Relaxed surfaces of BiSbO3 (Pna21)

Miller indices refer to the conventional cell with roughly a = 5.5 Å, b = 12.6 Å, c = 5.0 Å. A slab's termination, or an adsorbate's site, needn't be the most stable one. Unless it was free, the lattice is the bulk crystal's, which may come from another functional.

A (010) slab (8 Bi, 24 O and 8 Sb atoms), relaxed in r2SCAN with the first 20 atoms held:
40
Lattice="5.0563 5.5428 0 -5.0563 5.5428 0 0 0 25.6861" pbc="T T F"
O -1.401 5.219 5.978
O 3.655 5.219 5.978
O -0.21 2.387 6.268
O -0.21 7.93 6.268
Bi -2.067 3.334 6.639
Bi 2.989 3.334 6.639
Sb -0.135 0.616 7.114
Sb -0.135 6.159 7.114
O -1.431 6.905 8.402
O 3.626 6.905 8.402
O -1.653 4.077 8.573
O 3.403 4.077 8.573
Sb -0.467 3.191 9.977
Bi -2.559 5.933 10.02
Bi 2.497 5.933 10.02
Sb -0.467 8.734 9.977
O -1.896 2.241 10.92
O -0.871 4.965 10.865
O 4.185 4.965 10.865
O -1.896 7.783 10.92
O 0.649 3.333 12.219
O 0.733 8.884 12.232
O 1.528 6.1 12.346
O -3.379 6.17 12.251
Sb 2.106 2.387 13.098
Bi -0.14 5.108 13.146
Bi 0.085 10.695 13.196
Sb 1.976 7.831 13.31
O 0.831 1.584 14.487
O -3.478 4.321 14.584
O 0.478 7.181 14.554
O 1.002 4.324 14.917
Sb 2.535 5.018 15.942
Bi 0.712 2.241 16.452
Sb -2.925 4.275 16.462
Bi -0.216 7.145 16.559
O 2.572 3.221 16.741
O -3.317 6.058 17.069
O 0.503 8.997 17.126
O 1.484 6.023 17.215

A (010) slab (8 Bi, 24 O and 8 Sb atoms), relaxed in HSE06+D4 with the first 20 atoms held:
40
Lattice="5.0563 5.5428 0 -5.0563 5.5428 0 0 0 25.6861" pbc="T T F"
O -1.401 5.219 5.978
O 3.655 5.219 5.978
O -0.21 2.387 6.268
O -0.21 7.93 6.268
Bi -2.067 3.334 6.639
Bi 2.989 3.334 6.639
Sb -0.135 0.616 7.114
Sb -0.135 6.159 7.114
O -1.431 6.905 8.402
O 3.626 6.905 8.402
O -1.653 4.077 8.573
O 3.403 4.077 8.573
Sb -0.467 3.191 9.977
Bi -2.559 5.933 10.02
Bi 2.497 5.933 10.02
Sb -0.467 8.734 9.977
O -1.896 2.241 10.92
O -0.871 4.965 10.865
O 4.185 4.965 10.865
O -1.896 7.783 10.92
O 0.648 3.314 12.225
O 0.648 8.856 12.225
O -3.412 6.127 12.279
O 1.645 6.127 12.279
Bi -0.016 5.148 13.126
Bi -0.016 10.69 13.126
Sb 2.064 2.351 13.16
Sb 2.064 7.894 13.16
O 0.865 1.476 14.547
O 0.865 7.019 14.547
O 1.134 4.186 14.707
O 1.134 9.729 14.707
Sb -2.616 4.899 15.976
Sb 2.44 4.899 15.976
Bi 0.512 2.184 16.482
Bi 0.512 7.727 16.482
O -2.694 3.137 16.813
O 2.362 3.137 16.813
O -3.857 5.858 17.113
O 1.2 5.858 17.113
